Relaxed surfaces of PClF8 (P-1)

Miller indices refer to the conventional cell with roughly a = 5.3 Å, b = 5.0 Å, c = 9.9 Å, alpha = 92.0°, beta = 92.0°, gamma = 92.0°. A slab's termination, or an adsorbate's site, needn't be the most stable one. Unless it was free, the lattice is the bulk crystal's, which may come from another functional.

A (012) slab (8 Cl, 64 F and 8 P atoms), relaxed in r2SCAN+rVV10 with the first 32 atoms held:
80
Lattice="5.0787 0 0 0.0697 13.7765 0 0 0 27.386" pbc="T T F"
F 0.678 12.347 11.08
F 2.169 8.865 11.208
Cl 1.612 3.566 11.335
F 4.659 8.167 11.713
F 0.948 0.652 11.892
P 4.836 6.512 11.881
F 3.645 12.372 11.871
P 4.871 13.4 11.881
F 5.012 4.857 12.05
Cl 2.981 9.458 12.428
F 2.424 4.16 12.555
F 3.915 0.677 12.683
F 1.1 6.745 12.704
F 1.837 10.452 12.9
F 3.995 6.552 13.238
F 0.32 12.747 13.32
F 0.442 2.84 14.148
F 4.186 10.422 14.066
F 2.669 12.716 14.487
F 3.337 2.647 14.682
F 0.522 8.715 14.703
F 2.012 5.232 14.831
Cl 1.526 13.71 14.958
F 4.503 4.535 15.336
P 4.679 2.88 15.505
F 3.488 8.74 15.494
P 4.714 9.768 15.505
F 0.861 10.796 15.515
F 4.856 1.225 15.673
Cl 2.824 5.826 16.051
F 2.268 0.527 16.178
F 3.828 10.822 16.306
F 4.781 4.041 6.82
F 0.612 10.015 7.017
F 2.71 6.056 7.115
F 0.85 2.184 7.496
F 3.497 9.947 7.522
F 2.363 12.439 7.495
F 4.752 11.806 8.141
F 3.769 2.457 8.198
P 5.085 3.318 8.187
F 1.479 4.203 8.319
Cl 1.91 6.318 8.447
P 4.846 10.056 8.357
F 2.35 7.824 8.627
F 4.923 8.469 8.569
Cl 3.147 13.008 8.752
F 4.386 4.515 9.005
F 1.894 0.228 9.193
F 1.1 10.313 9.191
F 0.437 2.663 9.686
F 3.986 10.255 9.7
F 4.272 0.275 10.454
F 0.631 6.472 10.517
F 2.772 2.609 10.835
F 3.514 6.278 11.029
F 0.922 3.114 16.357
F 1.665 6.783 16.551
F 3.805 2.92 16.869
F 0.165 9.117 16.932
F 4 6.729 17.7
F 0.52 12.914 17.686
F 2.542 9.164 18.193
F 3.406 12.855 18.195
F 0.05 4.877 18.381
Cl 1.359 10.161 18.634
F 4.592 0.923 18.817
F 2.086 1.568 18.759
Cl 2.526 3.074 18.939
P 4.739 13.113 19.029
F 2.958 5.189 19.067
P 4.43 6.074 19.199
F 0.667 6.935 19.188
F 4.833 11.362 19.245
F 3.586 7.208 19.89
F 2.143 10.73 19.891
F 1.01 13.222 19.864
F 1.727 3.336 20.271
F 3.894 13.154 20.37
F 4.734 5.351 20.566
